Relaxed structures: I-42d CuInTe2(110) on Fm-3m PbS(110)

1 cell of CuInTe2(110) on 2 of PbS(110), with [1-1-1] along [1-1-2]; the film is strained by −4.2% and −4.3% in the plane and +3.9% along its normal. The learned potential PET-MAD placed the film on the substrate, for up to three pairs of terminations. DFT then relaxed up to 6 Å on each side of the interface, with the rest of the substrate held and the rest of the film rigid, and the same atoms of each slab alone.

The interface (11 Cu, 11 In, 22 Pb, 22 S and 22 Te atoms), relaxed in r2SCAN+rVV10:
88
Lattice="4.2033 5.9444 0 -4.2033 5.9444 0 0 0 60.48" pbc="T T F"
Pb 0.002 0.223 7.02
Pb 0.002 6.167 7.02
S -0.003 2.885 7.095
S -0.003 8.829 7.095
Pb -2.104 3.016 8.938
Pb 2.099 3.016 8.938
S -2.101 5.978 8.87
S 2.102 5.978 8.87
Pb -0.002 0.081 11.241
Pb -0.002 6.025 11.241
S 0.002 2.871 11.268
S 0.002 8.815 11.268
Pb -2.102 2.972 13.264
Pb 2.102 2.972 13.264
S -2.102 5.944 13.264
S 2.102 5.944 13.264
Pb 0 0 15.365
S 0 2.972 15.365
Pb 0 5.944 15.365
S 0 8.917 15.365
Pb -2.102 2.972 17.467
Pb 2.102 2.972 17.467
S -2.102 5.944 17.467
S 2.102 5.944 17.467
Pb 0 0 19.569
S 0 2.972 19.569
Pb 0 5.944 19.569
S 0 8.917 19.569
Pb -2.102 2.972 21.67
Pb 2.102 2.972 21.67
S -2.102 5.944 21.67
S 2.102 5.944 21.67
Pb 4.195 5.943 23.735
Pb 0.006 5.98 23.729
S -0.007 8.899 23.733
S 0.008 2.955 23.785
S 2.114 5.926 25.849
Pb -2.079 2.984 25.948
Pb 2.068 3.023 25.927
S -2.114 5.929 25.868
Pb -0.036 5.947 27.817
Pb 0.047 0.171 27.917
S -0.016 2.915 27.949
S 0.01 8.784 27.974
Cu -0.103 3.679 30.107
Te 2.043 5.211 30.28
Te -2.012 5.44 30.359
In 0.154 9.506 30.355
Te 0.104 2.364 32.327
Cu -2.161 6.69 32.557
In 2.15 6.62 32.667
Te -0.131 8.184 32.779
Te -2.239 5.306 34.675
In -0.022 3.651 34.816
Cu 0.031 9.645 34.843
Te 2.241 5.232 35.062
Te 0.146 8.261 36.968
In -2.097 6.653 37.122
Cu 2.099 6.673 37.125
Te -0.144 2.304 37.284
Te 1.96 5.279 39.25
Cu -0.001 3.703 39.403
In 0.002 9.622 39.411
Te -1.959 5.286 39.563
Te 0.146 2.316 41.531
Cu -2.104 6.673 41.688
In 2.107 6.653 41.685
Te -0.144 8.248 41.847
Te -2.244 5.279 43.813
In 0.002 3.678 43.975
Cu -0.001 9.648 43.966
Te 2.244 5.285 44.126
Te 0.146 8.261 46.094
In -2.097 6.653 46.249
Cu 2.099 6.673 46.251
Te -0.144 2.304 46.41
Te 1.96 5.279 48.377
Cu -0.016 3.706 48.516
In -0.016 9.601 48.519
Te -1.99 5.286 48.728
Te 0.258 2.267 50.589
In 2.182 6.691 50.794
Te -0.159 8.186 50.905
Cu -2.07 6.419 51.078
In -0.229 4.317 52.374
Cu -0.023 10.177 52.392
Te 2.138 5.421 53.279
Te -2.374 5.501 53.453

The strained slab of I-42d CuInTe2(110) alone (11 Cu, 11 In and 22 Te atoms), relaxed in r2SCAN+rVV10:
44
Lattice="4.2033 5.9444 0 -4.2033 5.9444 0 0 0 38.4" pbc="T T F"
Te -1.842 5.515 7.436
Te 2.076 5.437 7.614
Cu 0.026 4.259 8.473
In 0.231 10.251 8.492
Cu -2.141 6.469 9.792
Te 0.139 2.278 9.967
In 2.01 6.71 10.086
Te -0.27 8.243 10.316
Te -2.202 5.31 12.144
In 0.025 3.67 12.374
Cu 0.015 9.692 12.387
Te 2.239 5.321 12.515
Te 0.144 8.271 14.48
In -2.099 6.664 14.634
Cu 2.097 6.683 14.637
Te -0.146 2.314 14.796
Te 1.957 5.289 16.762
Cu -0.004 3.714 16.915
In 0 9.632 16.924
Te -1.961 5.296 17.075
Te 0.144 2.327 19.043
Cu -2.106 6.683 19.2
In 2.104 6.664 19.198
Te -0.146 8.258 19.359
Te -2.246 5.289 21.326
In 0 3.688 21.487
Cu -0.004 9.658 21.478
Te 2.242 5.296 21.638
Te 0.144 8.271 23.607
In -2.099 6.664 23.761
Cu 2.097 6.683 23.764
Te -0.146 2.314 23.923
Te 1.957 5.289 25.889
Cu -0.018 3.716 26.028
In -0.019 9.611 26.031
Te -1.992 5.296 26.241
Te 0.255 2.277 28.102
In 2.18 6.701 28.306
Te -0.162 8.196 28.418
Cu -2.072 6.429 28.59
In -0.232 4.327 29.886
Cu -0.025 10.187 29.904
Te 2.136 5.431 30.791
Te -2.376 5.511 30.966
